Relaxed surfaces of PdAlTe2 (R-3m)

Miller indices refer to the conventional cell with roughly a = 4.2 Å, c = 38.4 Å. A slab's termination, or an adsorbate's site, needn't be the most stable one. Unless it was free, the lattice is the bulk crystal's, which may come from another functional.

A (0001) slab (2 Al, 2 Pd and 4 Te atoms), relaxed in r2SCAN+rVV10:
8
Lattice="4.3029 0 0 -2.1515 3.7264 0 0 0 23.781" pbc="T T F"
Te 0 0 7.133
Al 0 2.484 8.328
Te 2.151 1.242 10.142
Pd 0 2.484 10.922
Pd 2.151 1.242 12.859
Te 0 2.484 13.639
Al 2.151 1.242 15.453
Te 0 0 16.648
